Relaxed structures: NbPtPd4

In NbPtPd4, a fraction x of the Nb atoms was replaced by Ta. Every composition used one cell of 12 atoms with 2 of these sites, and the atoms and the lattice relaxed.

NbPtPd4 (P2/m), relaxed in r2SCAN (our DFT code):
{"group": "P2/m", "cell": {"a": 3.938, "b": 3.976, "c": 6.18, "beta": 108.57}, "sites": [["Nb", "1a", 0, 0, 0], ["Pd", "2m", 0.3394, 0, 0.6786], ["Pd", "2n", 0.1648, 0.5, 0.33], ["Pt", "1e", 0.5, 0.5, 0]]}

NbPtPd4 (P2/m), relaxed in PBEsol (our DFT code):
{"group": "P2/m", "cell": {"a": 3.913, "b": 3.95, "c": 6.129, "beta": 108.61}, "sites": [["Nb", "1a", 0, 0, 0], ["Pd", "2m", 0.3385, 0, 0.6773], ["Pd", "2n", 0.1654, 0.5, 0.3305], ["Pt", "1e", 0.5, 0.5, 0]]}

NbPtPd4 (P2/m), relaxed in r2SCAN-L (VASP):
{"group": "P2/m", "cell": {"a": 3.965, "b": 3.998, "c": 6.227, "beta": 108.56}, "sites": [["Nb", "1a", 0, 0, 0], ["Pd", "2m", 0.339, 0, 0.6784], ["Pd", "2n", 0.1651, 0.5, 0.3299], ["Pt", "1e", 0.5, 0.5, 0]]}

NbPtPd4 (P2/m), relaxed in r2SCAN+rVV10 (our DFT code):
{"group": "P2/m", "cell": {"a": 3.923, "b": 3.961, "c": 6.152, "beta": 108.59}, "sites": [["Nb", "1a", 0, 0, 0], ["Pd", "2m", 0.3389, 0, 0.6776], ["Pd", "2n", 0.1651, 0.5, 0.3306], ["Pt", "1e", 0.5, 0.5, 0]]}

NbPtPd4 (P2/m), relaxed in HSE06 (our DFT code):
{"group": "P2/m", "cell": {"a": 3.933, "b": 3.967, "c": 6.169, "beta": 108.58}, "sites": [["Nb", "1a", 0, 0, 0], ["Pd", "2m", 0.3407, 0, 0.681], ["Pd", "2n", 0.164, 0.5, 0.3286], ["Pt", "1e", 0.5, 0.5, 0]]}

NbPtPd4 (P2/m), relaxed in rev-vdW-DF2 (CP2K):
{"group": "P2/m", "cell": {"a": 3.953, "b": 3.988, "c": 6.19, "beta": 108.62}, "sites": [["Nb", "1a", 0, 0, 0], ["Pd", "2m", 0.3389, 0, 0.6774], ["Pd", "2n", 0.1651, 0.5, 0.3305], ["Pt", "1e", 0.5, 0.5, 0]]}

TaNbPt2Pd8 (C2/m), relaxed in PBEsol (our DFT code):
{"group": "C2/m", "cell": {"a": 7.826, "b": 7.9, "c": 6.128, "beta": 108.62}, "sites": [["Nb", "2b", 0, 0.5, 0], ["Pd", "4i", 0.1692, 0, 0.6779], ["Pd", "4i", 0.1697, 0.5, 0.6776], ["Pd", "8j", 0.0826, 0.2496, 0.3303], ["Pt", "4e", 0.25, 0.25, 0], ["Ta", "2a", 0, 0, 0]]}

TaNbPt2Pd8 (C2/m), relaxed in r2SCAN-L (VASP):
{"group": "C2/m", "cell": {"a": 7.924, "b": 7.996, "c": 6.226, "beta": 108.55}, "sites": [["Nb", "2b", 0, 0.5, 0], ["Pd", "4i", 0.1694, 0, 0.6792], ["Pd", "4i", 0.1702, 0.5, 0.6788], ["Pd", "8j", 0.0823, 0.2495, 0.3296], ["Pt", "4e", 0.25, 0.25, 0], ["Ta", "2a", 0, 0, 0]]}

TaNbPt2Pd8 (C2/m), relaxed in r2SCAN+rVV10 (our DFT code):
{"group": "C2/m", "cell": {"a": 7.841, "b": 7.92, "c": 6.151, "beta": 108.58}, "sites": [["Nb", "2b", 0, 0.5, 0], ["Pd", "4i", 0.1692, 0, 0.6784], ["Pd", "4i", 0.17, 0.5, 0.6779], ["Pd", "8j", 0.0825, 0.2495, 0.3302], ["Pt", "4e", 0.25, 0.25, 0], ["Ta", "2a", 0, 0, 0]]}

TaNbPt2Pd8 (C2/m), relaxed in HSE06 (our DFT code):
{"group": "C2/m", "cell": {"a": 7.864, "b": 7.936, "c": 6.171, "beta": 108.57}, "sites": [["Nb", "2b", 0, 0.5, 0], ["Pd", "4i", 0.1703, 0, 0.6815], ["Pd", "4i", 0.1705, 0.5, 0.6812], ["Pd", "8j", 0.082, 0.2495, 0.3283], ["Pt", "4e", 0.25, 0.25, 0], ["Ta", "2a", 0, 0, 0]]}

TaNbPt2Pd8 (C2/m), relaxed in rev-vdW-DF2 (CP2K):
{"group": "C2/m", "cell": {"a": 7.901, "b": 7.975, "c": 6.186, "beta": 108.62}, "sites": [["Nb", "2b", 0, 0.5, 0], ["Pd", "4i", 0.169, 0, 0.6784], ["Pd", "4i", 0.1702, 0.5, 0.6779], ["Pd", "8j", 0.0825, 0.2495, 0.3301], ["Pt", "4e", 0.25, 0.25, 0], ["Ta", "2a", 0, 0, 0]]}

TaPtPd4 (P2/m), relaxed in r2SCAN (our DFT code):
{"group": "P2/m", "cell": {"a": 3.932, "b": 3.974, "c": 6.179, "beta": 108.55}, "sites": [["Pd", "2m", 0.3399, 0, 0.6798], ["Pd", "2n", 0.1646, 0.5, 0.3293], ["Pt", "1e", 0.5, 0.5, 0], ["Ta", "1a", 0, 0, 0]]}

TaPtPd4 (P2/m), relaxed in PBEsol (our DFT code):
{"group": "P2/m", "cell": {"a": 3.914, "b": 3.95, "c": 6.126, "beta": 108.62}, "sites": [["Pd", "2m", 0.3391, 0, 0.6782], ["Pd", "2n", 0.165, 0.5, 0.3301], ["Pt", "1e", 0.5, 0.5, 0], ["Ta", "1a", 0, 0, 0]]}

TaPtPd4 (started in P2/m), relaxed in r2SCAN+rVV10 (our DFT code):
{"group": "Cmmm", "cell": {"a": 3.919, "b": 11.658, "c": 3.958}, "sites": [["Pd", "4i", 0, 0.3394, 0], ["Pd", "4j", 0, 0.165, 0.5], ["Pt", "2c", 0, 0.5, 0.5], ["Ta", "2a", 0, 0, 0]]}

TaPtPd4 (P2/m), relaxed in HSE06 (our DFT code):
{"group": "P2/m", "cell": {"a": 3.931, "b": 3.969, "c": 6.172, "beta": 108.56}, "sites": [["Pd", "2m", 0.3409, 0, 0.6817], ["Pd", "2n", 0.1639, 0.5, 0.3281], ["Pt", "1e", 0.5, 0.5, 0], ["Ta", "1a", 0, 0, 0]]}
